Relaxed point defects in MgHgSn2As4 (I-4)

Each is one defect in a periodic cell, named by the atoms that it adds and removes. Nearby atoms may have rearranged, and its site needn't be the most stable one. Unless it was free, the lattice is the bulk crystal's, which may come from another functional.

One As vacancy (As23Hg6Mg6Sn12, charge -1), relaxed in r2SCAN+rVV10:
47
Lattice="3.0477 -9.1431 -5.9605 3.0477 9.1431 -5.9605 9.1431 -3.0477 5.9605" pbc="T T T"
Hg 6.087 3.042 -8.93
Hg 6.205 -3.076 -8.838
As 7.728 -4.717 -7.455
As 10.672 -1.529 -7.469
As 4.536 -1.528 -7.442
As 7.674 1.518 -7.441
As 4.597 4.627 -7.403
Sn 6.063 -6.045 -5.954
Mg 9.098 -3.05 -6.005
Sn 6.01 0.065 -5.996
Mg 9.083 3.1 -5.906
Sn 6.16 6.085 -5.849
As 7.654 -7.593 -4.565
As 10.714 -4.494 -4.582
As 4.543 -4.501 -4.477
As 7.5 -1.558 -4.549
As 13.707 -1.527 -4.518
As 4.508 1.588 -4.543
As 10.684 1.58 -4.5
As 4.588 7.659 -4.478
As 7.529 4.425 -4.325
Hg 9.351 -0.306 -3.245
Hg 9.171 -5.984 -3.066
Sn 6.16 -9.123 -3.021
Sn 12.196 -3.054 -3.012
Sn 6.055 -3.027 -2.919
Hg 3.12 -0.016 -2.944
Sn 12.153 3.076 -2.898
Sn 6.201 2.605 -2.763
As 10.682 -7.599 -1.516
As 7.585 -4.565 -1.452
As 10.729 -1.523 -1.41
As 1.485 1.498 -1.43
As 10.516 4.417 -1.373
As 4.704 -1.441 -1.336
Mg 6.373 0.42 -0.259
Sn 9.147 -9.119 -0.045
Mg 12.119 -6.054 0.02
Sn 9.093 -3.01 0.026
Sn 8.835 2.696 -0.038
Mg 12.112 6.015 -0.028
Mg 12.161 0.132 0.054
As 7.578 -1.353 1.384
As 10.596 -4.557 1.523
As 10.667 1.599 1.549
Hg 6.184 -3.088 2.907
Sn 9.2 0.006 2.983

One As vacancy (As23Hg6Mg6Sn12, atomic moments summing to 0.6 μB), relaxed in r2SCAN+rVV10:
47
Lattice="3.0477 -9.1431 -5.9605 3.0477 9.1431 -5.9605 9.1431 -3.0477 5.9605" pbc="T T T"
Hg 6.145 -3.037 -8.911
As 7.692 -4.64 -7.458
As 10.67 -1.52 -7.464
As 4.551 -1.519 -7.415
As 7.666 1.532 -7.445
As 4.567 4.593 -7.401
Sn 6.085 -6.052 -5.965
Mg 9.106 -3.022 -5.985
Sn 6.062 0.063 -5.979
Mg 3.049 3.124 -5.873
Mg 9.096 3.099 -5.926
Sn 6.112 6.081 -5.886
As 10.701 -4.518 -4.593
As 7.639 -7.565 -4.503
As 4.568 -4.524 -4.487
As 7.541 -1.537 -4.505
As 13.705 -1.516 -4.515
As 4.653 1.635 -4.456
As 10.685 1.605 -4.492
As 4.588 7.673 -4.493
As 7.577 4.5 -4.385
Hg 9.401 -0.275 -3.209
Hg 3.06 0.091 -3.065
Sn 6.138 -9.12 -2.999
Hg 3.039 -6.084 -2.98
Hg 9.226 -5.997 -3.02
Sn 12.22 -3.077 -3.031
Sn 6.077 -3.049 -2.943
Sn 12.179 3.084 -2.905
Sn 6.312 2.822 -2.723
As 10.687 -7.597 -1.473
As 7.6 -4.571 -1.464
As 4.56 -1.516 -1.478
As 10.762 -1.554 -1.401
As 1.499 1.521 -1.448
As 10.586 4.484 -1.399
Sn 8.888 2.806 -0.169
Sn 9.131 -9.119 -0.026
Mg 12.16 -6.068 0.031
Sn 9.119 -3.039 0.009
Mg 6.052 0.018 -0.012
Mg 12.139 6.068 -0.018
As 7.649 -1.421 1.442
As 10.623 -4.573 1.5
As 10.625 1.58 1.483
Hg 6.179 -3.066 2.923
Sn 9.189 0.038 3.001

Sn in place of one Hg atom (As24Hg5Mg6Sn13, charge +2), relaxed in r2SCAN+rVV10:
48
Lattice="3.0477 -9.1431 -5.9605 3.0477 9.1431 -5.9605 9.1431 -3.0477 5.9605" pbc="T T T"
Hg 6.094 -3.082 -8.959
As 7.62 -4.569 -7.401
As 4.565 -1.547 -7.43
As 10.653 -1.514 -7.416
As 7.632 1.507 -7.436
As 4.562 4.576 -7.436
Sn 6.109 -6.155 -5.983
Mg 9.143 -3.047 -5.953
Sn 6.021 -0.006 -5.927
As 7.643 -7.63 -4.494
As 4.585 -4.558 -4.489
As 10.717 -4.523 -4.522
As 7.58 -1.555 -4.522
As 13.703 -1.562 -4.5
As 10.647 1.52 -4.504
As 4.564 1.562 -4.464
As 7.614 4.523 -4.456
As 4.586 7.605 -4.496
Sn 6.136 -9.165 -3.03
Sn 3.043 -6.105 -2.995
Hg 9.168 -6.051 -3.006
Hg 3.017 0.002 -2.997
Hg 9.092 -0.009 -2.988
Sn 12.17 -3.072 -2.913
Sn 6.105 -3.017 -2.923
Sn 6.079 3.048 -2.937
As 10.703 -7.61 -1.507
As 7.614 -4.561 -1.476
As 4.578 -1.502 -1.47
As 10.664 -1.519 -1.478
As 1.486 1.527 -1.483
As 7.595 1.531 -1.46
As 10.702 4.549 -1.461
Sn 9.142 -9.085 -0.037
Mg 6.109 -6.055 0.009
Mg 12.157 -6.093 -0.01
Sn 3.119 -3.044 0.03
Sn 9.137 -3.037 0.005
Mg 0.047 -0.029 -0.013
Mg 6.111 -0.006 0.005
Mg 12.177 -0.043 0.006
Sn 9.154 3.035 -0.005
As 10.671 1.493 1.445
As 10.654 -4.596 1.451
As 7.631 -1.501 1.467
Sn 9.112 -6.081 2.928
Hg 6.116 -3.045 2.971
Sn 9.152 0.002 2.962

Mg in place of one Sn atom (As24Hg6Mg7Sn11), relaxed in r2SCAN+rVV10:
48
Lattice="3.0477 -9.1431 -5.9605 3.0477 9.1431 -5.9605 9.1431 -3.0477 5.9605" pbc="T T T"
Mg 6.091 0.004 -11.896
Hg 5.883 -2.803 -9.313
Sn 9.106 -0.048 -8.783
As 4.541 -1.587 -7.421
As 7.599 1.525 -7.375
As 4.609 4.644 -7.448
As 10.645 -1.577 -7.346
Sn 5.979 0.035 -5.979
Mg 3.097 3.096 -6.018
Sn 6.233 -6.198 -5.883
Mg 3.037 -3.1 -5.916
Mg 9.136 -3.145 -5.929
Sn 12.175 -0.013 -5.917
As 7.491 -1.614 -4.616
As 4.455 1.503 -4.582
As 7.713 4.644 -4.602
As 4.666 -4.581 -4.531
As 13.71 -1.542 -4.451
As 10.633 1.58 -4.494
As 4.685 7.669 -4.534
As 10.702 -4.47 -4.366
As 7.592 -7.787 -4.345
Mg 6.105 3.061 -3.549
Hg 9.291 -0.336 -3.301
Hg 3.088 -6.058 -3.007
Hg 9.172 -6.14 -3.033
Sn 6.083 -3.048 -2.953
Hg 2.963 0.034 -3.021
Sn 12.218 -3.012 -2.889
Sn 12.155 3.06 -2.942
As 7.66 -4.552 -1.529
As 4.619 -1.42 -1.545
As 10.671 -7.643 -1.433
As 10.668 -1.488 -1.423
As 1.525 1.54 -1.411
As 10.652 4.58 -1.439
As 6.996 2.109 -1.283
As 5.201 3.94 -1.278
Mg 6.117 -6.017 -0.061
Sn 3.186 -2.999 -0.063
Sn 9.122 -3.047 0.02
Mg 6.109 0.038 0.029
Sn 9.025 3.128 0.032
As 10.586 1.463 1.394
As 10.618 -4.623 1.465
As 7.659 -1.457 1.483
Hg 6.092 -3.015 2.966
Sn 9.164 0.002 3.042

Mg in place of one Sn atom (As64Hg16Mg17Sn31, charge -2), relaxed in r2SCAN+rVV10:
128
Lattice="0 -12.1908 -11.9211 -12.1908 0 -11.9211 12.1908 0 -11.9211" pbc="T T T"
Hg 0.001 -9.135 -32.699
As 1.558 -10.691 -31.237
Sn -0.058 -12.182 -29.789
Sn 6.078 -12.17 -29.777
Mg -3.025 -9.198 -29.788
As 1.473 -7.673 -28.35
As 4.538 -10.653 -28.308
As -1.456 -10.604 -28.345
Hg -3.005 -12.087 -26.901
Mg 0.012 -9.14 -26.859
Hg 2.994 -6.194 -26.87
Hg -9.13 -12.184 -26.797
Sn -6.059 -9.142 -26.837
Sn 0.008 -3.069 -26.833
Hg 2.937 -12.13 -26.694
Hg -2.917 -6.148 -26.687
As -4.578 -10.647 -25.299
As 1.439 -10.561 -25.286
As 7.59 -10.641 -25.317
As -1.419 -7.721 -25.288
As 4.592 -7.632 -25.294
As 1.511 -4.584 -25.318
Mg -6.081 -12.184 -23.854
Mg 0.059 -12.172 -23.869
Sn -3.03 -9.091 -23.85
Mg -0.041 -6.117 -23.86
Sn 3.051 -9.196 -23.846
Sn -9.131 -9.128 -23.835
Sn 9.145 -9.148 -23.834
Sn -3.045 -3.055 -23.84
Sn 3.042 -3.062 -23.848
As -7.618 -10.688 -22.374
As -1.531 -10.691 -22.396
As 4.601 -10.687 -22.356
As 10.676 -10.677 -22.361
As -4.581 -7.6 -22.361
As 1.554 -7.596 -22.391
As 7.632 -7.592 -22.369
As -1.519 -4.587 -22.368
As 4.578 -4.586 -22.369
As 1.535 -1.505 -22.376
Sn -9.153 -12.177 -20.868
Sn -3.042 -12.177 -20.876
Hg 0.006 -9.14 -20.886
Sn -3.05 -6.094 -20.879
Sn 3.057 -6.101 -20.873
Hg -6.092 -9.141 -20.831
Hg 6.102 -9.134 -20.825
Hg -6.093 -3.046 -20.839
Hg 0.007 -3.048 -20.834
Hg 6.098 -3.041 -20.822
As 1.554 -10.679 -19.36
As 7.646 -10.688 -19.358
As -7.634 -7.59 -19.361
As -1.541 -7.603 -19.359
As -1.553 -1.527 -19.368
As -4.544 -10.684 -19.338
As 4.557 -7.591 -19.332
As 10.641 -7.58 -19.314
As -4.535 -4.585 -19.345
As 1.567 -4.587 -19.343
As 7.659 -4.588 -19.344
As 4.542 -1.494 -19.343
Mg -9.149 -9.082 -17.869
Mg -3.037 -9.138 -17.889
Mg 3.055 -9.148 -17.888
Sn -12.119 -6.093 -17.871
Sn -6.095 -6.085 -17.877
Sn 0 -6.089 -17.881
Sn 6.132 -6.109 -17.854
Mg -9.126 -3.06 -17.874
Mg 9.16 -3.056 -17.869
Mg -3.046 -3.041 -17.881
Mg 3.048 -3.036 -17.87
Sn -6.087 -0.005 -17.881
As -1.512 -10.653 -16.411
As 4.591 -10.642 -16.411
As -4.576 -7.642 -16.415
As 1.528 -7.632 -16.414
As 7.673 -7.626 -16.385
As -7.616 -4.568 -16.388
As 10.686 -4.571 -16.415
As -1.513 -4.546 -16.404
As 4.595 -4.548 -16.416
As -4.569 -1.535 -16.401
As 1.522 -1.518 -16.42
As 7.615 -1.542 -16.418
Sn -6.119 -9.135 -14.914
Sn 0.004 -9.139 -14.916
Hg -3.057 -6.091 -14.879
Hg 3.054 -6.074 -14.871
Sn -6.094 -3.045 -14.924
Sn 0.003 -3.013 -14.915
Sn 6.104 -3.044 -14.899
Hg 9.144 -0.011 -14.867
As 1.503 -10.64 -13.383
As -1.495 -7.635 -13.387
As 4.611 -7.635 -13.401
As 7.619 -4.56 -13.411
As -4.595 -4.538 -13.383
As 1.493 -4.537 -13.39
As -7.586 -1.546 -13.382
As -1.507 -1.495 -13.41
As 4.589 -1.528 -13.412
As 10.708 -1.547 -13.386
Mg 0.002 -12.188 -11.921
Mg -6.091 -6.096 -11.931
Mg 0.014 -6.094 -11.927
Mg 6.118 -6.089 -11.941
Sn -3.027 -3.02 -11.934
Sn 3.062 -3.036 -11.924
Mg 6.093 -0.006 -11.938
As -1.522 -4.583 -10.465
As 4.582 -4.591 -10.469
As 7.624 -1.503 -10.463
As 1.528 -7.602 -10.44
As -4.562 -1.503 -10.447
As 1.536 -1.508 -10.45
Sn 3.056 -6.079 -8.958
Sn 3.061 0.001 -8.958
Sn 9.146 -0.006 -8.957
Sn -3.027 -6.093 -8.949
Hg -0.002 -3.039 -8.921
As 1.564 -4.555 -7.451
As -1.555 -1.502 -7.423
As 4.543 -1.509 -7.422
Sn 0.016 -0.003 -5.96
As 1.53 -1.546 -4.483

One interstitial Sn atom (As24Hg6Mg6Sn13, charge +2), loosely relaxed in r2SCAN+rVV10:
49
Lattice="3.0477 -9.1431 -5.9605 3.0477 9.1431 -5.9605 9.1431 -3.0477 5.9605" pbc="T T T"
Hg 6.163 -3.059 -8.865
Sn 9.149 0.039 -8.868
Hg 6.027 2.981 -8.845
As 7.671 -4.653 -7.424
As 4.595 -1.489 -7.421
As 10.64 -1.48 -7.376
As 7.645 1.545 -7.369
As 4.545 4.611 -7.389
Mg 9.146 -3.077 -5.974
Mg 3.117 -9.11 -5.93
Sn 6.136 -0.012 -5.927
Mg 3.072 3.079 -5.887
Sn 6.044 6.138 -5.885
Sn 5.9 -5.849 -5.768
As 7.818 4.764 -4.575
As 7.47 -7.532 -4.461
As 10.722 -4.511 -4.511
As 7.649 -1.564 -4.498
As 13.727 -1.53 -4.509
As 10.61 1.51 -4.502
As 4.737 1.649 -4.476
As 4.581 7.687 -4.416
As 4.382 -4.373 -4.312
Hg 9.226 -6.111 -3.072
Hg 2.935 -1.012 -3.131
Sn 6.387 3.235 -3.091
Sn 6.162 -3.033 -2.973
Sn 12.238 -3.035 -2.979
Hg 9.186 -0.078 -2.956
Sn 12.074 2.966 -2.934
Sn 4.26 1.301 -1.808
As 10.693 -7.661 -1.513
As 7.675 -4.559 -1.533
As 7.713 1.591 -1.508
As 10.777 -1.507 -1.438
As 1.544 1.628 -1.424
As 10.752 4.619 -1.443
As 4.74 -1.538 -1.309
Mg 12.184 -6.084 -0.123
Sn 9.08 -2.921 -0.069
Sn 9.155 -9.115 0.024
Mg 6.16 -6.049 -0.042
Sn 9.212 3.106 0.014
Mg 6.22 0.242 0.172
As 10.352 -4.816 1.21
As 7.641 -1.437 1.492
As 10.714 1.568 1.484
Sn 9.206 0.048 2.946
Hg 6.168 -2.927 3.115

One interstitial Sn atom (As24Hg6Mg6Sn13, charge +4), loosely relaxed in r2SCAN+rVV10:
49
Lattice="3.0477 -9.1431 -5.9605 3.0477 9.1431 -5.9605 9.1431 -3.0477 5.9605" pbc="T T T"
Hg 6.126 -2.987 -9.018
As 10.734 -1.439 -7.56
As 4.649 4.533 -7.626
As 7.699 -4.481 -7.51
As 4.631 -1.454 -7.499
As 7.617 1.695 -7.468
Sn 6.133 -5.978 -6.089
Mg 9.206 -2.954 -6.079
Mg 3.123 -2.909 -5.98
Sn 6.141 0.073 -6.037
Mg 3.119 3.18 -5.992
Mg 3.141 -9.009 -5.922
As 4.677 -4.439 -4.571
As 10.723 -4.403 -4.571
As 7.655 -1.492 -4.62
As 13.67 -1.499 -4.579
As 4.636 1.62 -4.594
As 10.664 1.593 -4.556
As 7.587 4.604 -4.645
As 7.673 -7.502 -4.511
As 4.675 7.713 -4.512
Hg 3.149 -6.088 -3.286
Hg 9.333 -0.197 -3.146
Hg 2.995 0.217 -3.127
Sn 6.067 3.129 -3.054
Hg 9.316 -5.949 -3.03
Sn 6.212 -2.967 -3.046
Sn 12.248 -2.985 -2.984
Sn 6.059 -8.982 -2.916
Hg 9.258 5.551 -2.794
As 7.823 1.645 -1.711
As 7.668 -4.496 -1.553
As 4.623 -1.389 -1.583
As 10.719 -7.483 -1.454
As 1.505 1.619 -1.514
As 10.79 -1.465 -1.443
As 10.942 4.444 -1.325
Sn 2.946 -2.997 -0.193
Sn 6.248 0.241 -0.17
Sn 9.176 -9.042 -0.066
Mg 6.192 -6.005 -0.081
Sn 9.175 -2.977 -0.088
Sn 9.177 3.091 0.078
As 10.667 -4.495 1.427
As 7.604 -1.424 1.452
As 10.685 1.525 1.461
Mg 4.865 -1.742 1.668
Sn 9.218 -6.113 2.869
Sn 9.138 0.145 3.017

One interstitial Sn atom (As24Hg6Mg6Sn13), loosely relaxed in r2SCAN+rVV10:
49
Lattice="3.0477 -9.1431 -5.9605 3.0477 9.1431 -5.9605 9.1431 -3.0477 5.9605" pbc="T T T"
Hg 6.21 -3.142 -8.915
Hg 5.915 2.84 -8.716
As 10.649 -1.568 -7.458
As 4.602 -1.651 -7.422
As 7.661 1.414 -7.381
As 4.464 4.567 -7.279
As 4.433 -7.098 -6.994
Mg 9.113 -3.177 -6.061
Sn 12.216 -0.082 -5.965
Sn 6.111 -0.107 -5.926
Mg 3.108 2.914 -5.799
Sn 5.696 -5.077 -5.597
As 7.962 4.602 -4.806
As 10.783 -4.578 -4.633
As 7.152 -7.288 -4.504
As 7.632 -1.69 -4.516
As 13.738 -1.661 -4.507
As 10.681 1.453 -4.509
As 4.639 7.573 -4.496
As 4.745 1.472 -4.368
As 4.012 -4.119 -3.818
Hg 9.243 -6.213 -3.283
Hg 3.253 -0.817 -3.184
Sn 6.489 3.185 -3.239
Sn 6.11 -9.164 -3.001
Sn 12.228 -3.157 -2.968
Hg 9.156 -0.137 -2.998
Sn 12.185 2.958 -2.985
Sn 6.121 -2.984 -2.796
As 7.809 -4.587 -1.631
As 7.72 1.547 -1.554
As 4.75 4.347 -1.647
As 10.608 -7.628 -1.514
As 10.791 -1.551 -1.464
Sn 4.003 1.688 -1.488
As 10.795 4.608 -1.548
As 4.805 -1.383 -1.174
Mg 6.337 -6.182 -0.226
Sn 9.056 -2.903 -0.062
Sn 9.298 3.034 -0.1
Mg 12.104 -6.112 -0.02
Sn 3.128 -3.062 -0.017
Mg 0.139 -0.021 -0.028
Mg 6.137 0.509 0.283
As 10.467 -4.617 1.322
As 7.594 -1.336 1.452
As 10.724 1.496 1.459
Hg 6.151 -3.006 2.936
Sn 9.176 0.075 2.991

One interstitial Sn atom (As24Hg6Mg6Sn13, charge -2), loosely relaxed in r2SCAN+rVV10:
49
Lattice="3.0477 -9.1431 -5.9605 3.0477 9.1431 -5.9605 9.1431 -3.0477 5.9605" pbc="T T T"
Hg 6.164 -3.046 -8.761
Hg 5.85 3.025 -8.752
As 7.619 1.395 -7.558
As 10.514 -1.516 -7.383
As 7.477 -4.83 -7.324
As 4.513 -1.582 -7.333
As 4.315 4.449 -7.174
Mg 9.128 -3.332 -5.964
Sn 6.135 -0.036 -5.904
Sn 12.14 -0.026 -5.927
Mg 8.926 2.864 -5.896
Sn 5.787 -6.125 -5.811
Mg 3.353 2.496 -5.515
As 6.001 2.392 -4.937
As 7.961 4.902 -4.674
As 7.558 -7.658 -4.598
As 10.776 -4.725 -4.465
As 7.626 -1.739 -4.503
As 10.586 1.449 -4.459
As 4.528 7.555 -4.52
As 13.614 -1.62 -4.444
As 4.359 -4.567 -4.315
Hg 2.766 0.529 -3.54
Sn 6.068 -9.168 -3.112
Hg 8.988 -6.027 -3.019
Sn 12.138 -3.136 -2.898
Sn 5.968 -3.04 -2.92
Hg 9.149 -0.203 -2.93
Sn 12.068 2.922 -2.878
Sn 5.008 1.903 -2.52
Sn 7.526 4.238 -2.131
As 4.316 -1.43 -1.704
As 10.561 -7.596 -1.47
As 7.783 1.566 -1.466
As 10.431 4.442 -1.516
As 7.426 -4.649 -1.425
As 10.741 -1.621 -1.307
As 1.275 1.418 -1.318
Mg 5.983 0.041 -0.258
Sn 3.029 -3.06 -0.078
Sn 9.08 -3.193 -0.003
Mg 11.952 5.923 0.026
Mg 12.068 -6.113 0.078
Sn 9.39 2.746 0.232
As 7.831 -1.207 1.216
As 10.521 -4.652 1.587
As 10.945 1.267 1.671
Hg 6.044 -2.235 2.662
Sn 9.156 0.034 3.124

One interstitial Sn atom (As24Hg6Mg6Sn13, charge -4), loosely relaxed in r2SCAN+rVV10:
49
Lattice="3.0477 -9.1431 -5.9605 3.0477 9.1431 -5.9605 9.1431 -3.0477 5.9605" pbc="T T T"
Mg 6.17 -0.449 -11.303
Hg 5.306 -3.268 -9.638
As 7.444 -4.343 -7.716
As 4.58 -1.375 -7.668
As 7.722 1.616 -7.592
As 10.614 -1.297 -7.38
As 4.432 4.652 -7.37
Mg 9.178 -3.111 -6.169
Mg 3.163 -2.959 -6.138
Sn 6.162 0.061 -6.137
Sn 6.372 -6.071 -5.986
As 4.558 1.578 -4.75
As 10.925 -4.451 -4.747
As 7.651 -1.564 -4.679
As 4.658 -4.519 -4.646
As 7.637 4.534 -4.625
As 13.759 -1.446 -4.531
As 8.025 -7.492 -4.449
As 10.649 1.624 -4.39
As 4.842 7.243 -4.001
Sn 6.253 -8.963 -3.198
Hg 2.592 0.434 -3.228
Sn 6.073 -2.974 -3.082
Sn 5.929 3.161 -3.144
Hg 3.027 -5.88 -3.016
Sn 12.104 -2.836 -3.031
Hg 8.695 0.177 -2.994
Hg 8.894 6.18 -2.957
Hg 9.532 -5.787 -2.944
As 4.328 -1.463 -1.852
As 7.621 -4.523 -1.65
As 10.504 -1.306 -1.569
As 10.841 -7.686 -1.546
As 7.43 1.869 -1.501
As 10.853 4.933 -1.534
As 2.19 0.786 -0.519
Mg 5.865 0.038 -0.393
Mg 6.208 -6.079 -0.088
Sn 3.093 -2.953 -0.055
Sn 9.033 -2.935 -0.119
Sn 9.633 2.914 -0.074
Sn 9.169 -8.947 0.015
Mg 11.883 0.169 0.137
As 7.274 -1.513 1.159
As 10.651 -4.525 1.258
Sn 8.407 0.828 1.758
As 10.793 0.007 2.56
Sn 9.172 -5.896 2.965
Sn 9.069 -1.319 4.244

One interstitial Sn atom (As24Hg6Mg6Sn13, charge -3, atomic moments summing to 0.5 μB), loosely relaxed in r2SCAN+rVV10:
49
Lattice="3.0477 -9.1431 -5.9605 3.0477 9.1431 -5.9605 9.1431 -3.0477 5.9605" pbc="T T T"
Hg 6.17 -2.865 -9.253
Sn 8.508 0.013 -9.12
As 7.715 -4.34 -7.603
As 4.645 -1.468 -7.477
As 7.737 1.598 -7.243
As 4.728 4.811 -7.13
As 11.672 -2.071 -6.838
Sn 6.124 -5.877 -6.047
Mg 3.128 -2.978 -6.031
Mg 9.361 -2.966 -6.043
Mg 3.134 3.102 -6.008
Sn 6.043 0.113 -5.902
Sn 12.4 0.085 -5.665
As 7.315 3.989 -4.99
As 4.029 8.034 -5.025
As 7.66 -1.512 -4.612
As 7.327 -7.677 -4.549
As 4.565 -4.443 -4.486
As 10.664 -4.632 -4.437
As 4.416 1.495 -4.39
As 10.703 1.555 -4.383
As 13.974 -1.351 -4.153
Hg 9.174 5.08 -3.548
Hg 9.064 -6.332 -3.093
Sn 6.135 -2.964 -3.007
Sn 12.27 -3.011 -3.039
Sn 6.045 2.987 -2.967
Hg 9.079 -0.032 -2.939
Sn 12.371 2.895 -2.911
Hg 2.873 -0.086 -2.822
Hg 3.221 -5.815 -2.599
As 7.76 -4.465 -1.588
As 10.74 4.438 -1.616
As 4.666 -1.474 -1.472
As 10.79 -1.501 -1.524
As 10.709 -7.593 -1.435
As 7.538 1.502 -1.394
As 1.411 1.651 -1.447
Mg 11.467 -11.713 -0.374
Mg 6.453 -6.069 -0.073
Sn 9.265 -2.99 0.024
Sn 9.148 3.056 -0.034
Mg 6.031 0.03 0.132
Sn 3.202 -2.653 0.455
As 10.627 1.485 1.414
As 10.702 -4.69 1.456
As 7.534 -1.619 1.477
Sn 4.843 -1.346 2.687
Sn 9.057 0.003 2.916

One interstitial Sn atom (As24Hg6Mg6Sn13, charge -1, atomic moments summing to 0.5 μB), relaxed in r2SCAN+rVV10:
49
Lattice="3.0477 -9.1431 -5.9605 3.0477 9.1431 -5.9605 9.1431 -3.0477 5.9605" pbc="T T T"
Hg 6.162 -2.905 -9.197
Sn 8.568 0.136 -9.05
As 7.702 -4.377 -7.567
As 4.624 -1.495 -7.468
As 7.658 1.634 -7.19
As 4.756 4.725 -7.186
As 11.665 -2.189 -6.918
Sn 6.098 -5.888 -6.061
Mg 9.331 -2.98 -6.021
Mg 3.102 3.112 -5.99
Sn 6.018 0.07 -5.896
As 4.134 7.994 -4.905
As 7.461 4.276 -4.78
As 7.336 -7.612 -4.552
As 7.648 -1.516 -4.592
As 4.557 -4.445 -4.516
As 10.665 -4.611 -4.434
As 4.462 1.548 -4.418
As 10.722 1.515 -4.417
As 13.907 -1.391 -4.188
Hg 9.46 5.153 -3.4
Hg 9.042 -6.251 -3.083
Sn 6.114 -2.977 -3.019
Sn 12.245 -3.031 -2.995
Hg 9.097 -0.038 -2.956
Sn 6.063 3.023 -2.965
Hg 2.868 0.011 -2.921
Hg 3.238 -5.87 -2.724
As 7.684 -4.48 -1.564
As 10.668 -7.584 -1.461
As 10.767 -1.493 -1.5
As 4.64 -1.409 -1.54
As 10.872 4.301 -1.473
As 7.545 1.503 -1.434
As 1.413 1.638 -1.439
Mg 11.564 -11.794 -0.335
Mg 12.216 -6.024 -0.07
Mg 6.38 -6.073 -0.034
Sn 9.208 -2.993 -0.022
Sn 9.114 3.012 0.003
Mg 6.013 0.054 0.103
Sn 9.314 -9.125 0.179
Sn 3.151 -2.65 0.243
As 10.667 -4.631 1.44
As 10.619 1.475 1.447
As 7.555 -1.585 1.462
Sn 4.713 -1.434 2.629
Sn 9.372 -6.29 3
Sn 9.063 0.014 2.95

One interstitial Sn atom (As24Hg6Mg6Sn13, charge +1, atomic moments summing to 0.6 μB), relaxed in r2SCAN+rVV10:
49
Lattice="3.0477 -9.1431 -5.9605 3.0477 9.1431 -5.9605 9.1431 -3.0477 5.9605" pbc="T T T"
Hg 6.184 -3.091 -8.856
Sn 9.139 0.009 -8.883
Hg 5.893 2.9 -8.69
As 7.662 -4.758 -7.462
As 4.589 -1.553 -7.405
As 10.626 -1.533 -7.389
As 7.628 1.477 -7.347
As 4.481 4.641 -7.318
Mg 9.111 -3.156 -6.011
Sn 6.116 -0.066 -5.887
Sn 12.217 -0.042 -5.938
Mg 3.082 3.013 -5.847
Sn 5.756 -5.617 -5.641
As 7.968 4.739 -4.767
As 10.752 -4.556 -4.568
As 7.35 -7.474 -4.48
As 7.636 -1.645 -4.496
As 13.745 -1.602 -4.493
As 10.654 1.475 -4.5
As 4.779 1.637 -4.43
As 4.616 7.617 -4.431
As 4.179 -4.318 -4.068
Hg 9.243 -6.166 -3.16
Hg 3.058 -0.847 -3.185
Sn 6.492 3.332 -3.189
Sn 12.226 -3.097 -2.972
Hg 9.153 -0.097 -2.972
Sn 12.119 2.994 -2.972
Sn 6.116 -3.032 -2.898
Sn 4.228 1.562 -1.694
As 7.745 -4.568 -1.591
As 7.701 1.605 -1.559
As 10.664 -7.664 -1.504
As 10.779 -1.517 -1.458
As 10.757 4.631 -1.499
As 4.753 -1.436 -1.305
As 1.521 1.737 -1.306
Mg 6.273 -6.139 -0.153
Mg 12.157 -6.115 -0.069
Sn 9.062 -2.903 -0.078
Sn 3.082 -2.999 0.018
Mg 0.105 -0.019 0.016
Sn 9.255 3.065 -0.048
Mg 6.183 0.324 0.174
As 10.408 -4.715 1.238
As 7.633 -1.377 1.473
As 10.727 1.547 1.482
Hg 6.143 -2.933 3.03
Sn 9.21 0.059 2.972

Hg in place of one As atom (As23Hg7Mg6Sn12, charge -3), relaxed in r2SCAN+rVV10:
48
Lattice="3.0477 -9.1431 -5.9605 3.0477 9.1431 -5.9605 9.1431 -3.0477 5.9605" pbc="T T T"
Hg 6.047 -2.618 -9.001
Hg 6.099 3.024 -8.779
As 7.558 -4.3 -7.593
As 10.557 -1.409 -7.4
As 7.607 1.419 -7.35
As 4.477 4.596 -7.389
As 4.415 -1.443 -7.331
Sn 6.343 -6.072 -6.122
Mg 3.116 -3.263 -5.973
Mg 9.174 -3.085 -5.982
Mg 3.116 -9.078 -5.897
Sn 6.018 0.018 -5.875
Sn 12.11 0.019 -5.862
Mg 9.115 2.938 -5.869
As 8.191 -7.653 -5.07
As 4.472 1.644 -4.558
As 4.675 -4.786 -4.526
As 10.833 -4.414 -4.487
As 7.561 -1.624 -4.531
As 7.604 4.609 -4.543
As 4.763 7.818 -4.479
As 13.718 -1.498 -4.44
As 10.509 1.392 -4.244
Hg 9.181 -6.034 -3.177
Sn 6.352 -8.78 -3.098
Hg 2.968 0.074 -3.08
Sn 6.075 -3.172 -3.037
Sn 12.115 3.038 -2.968
Sn 5.977 3.195 -3.048
Sn 12.149 -2.901 -2.881
Hg 8.998 6.07 -2.791
Hg 8.448 -0.027 -2.541
As 4.536 -1.596 -1.621
As 10.603 -7.656 -1.493
As 7.592 -4.699 -1.483
As 10.523 -1.477 -1.457
As 1.541 1.583 -1.449
As 10.767 4.633 -1.401
Hg 7.111 1.856 -1.043
Mg 6.437 -0.571 -0.239
Sn 9.234 -3.211 0.002
Sn 3.027 -3.011 -0.028
Mg 12.033 0.041 0.002
Sn 9.23 3.06 0.058
As 10.742 -4.778 1.46
As 7.748 -1.752 1.601
As 10.746 1.606 1.615
Sn 9.158 0.02 2.981
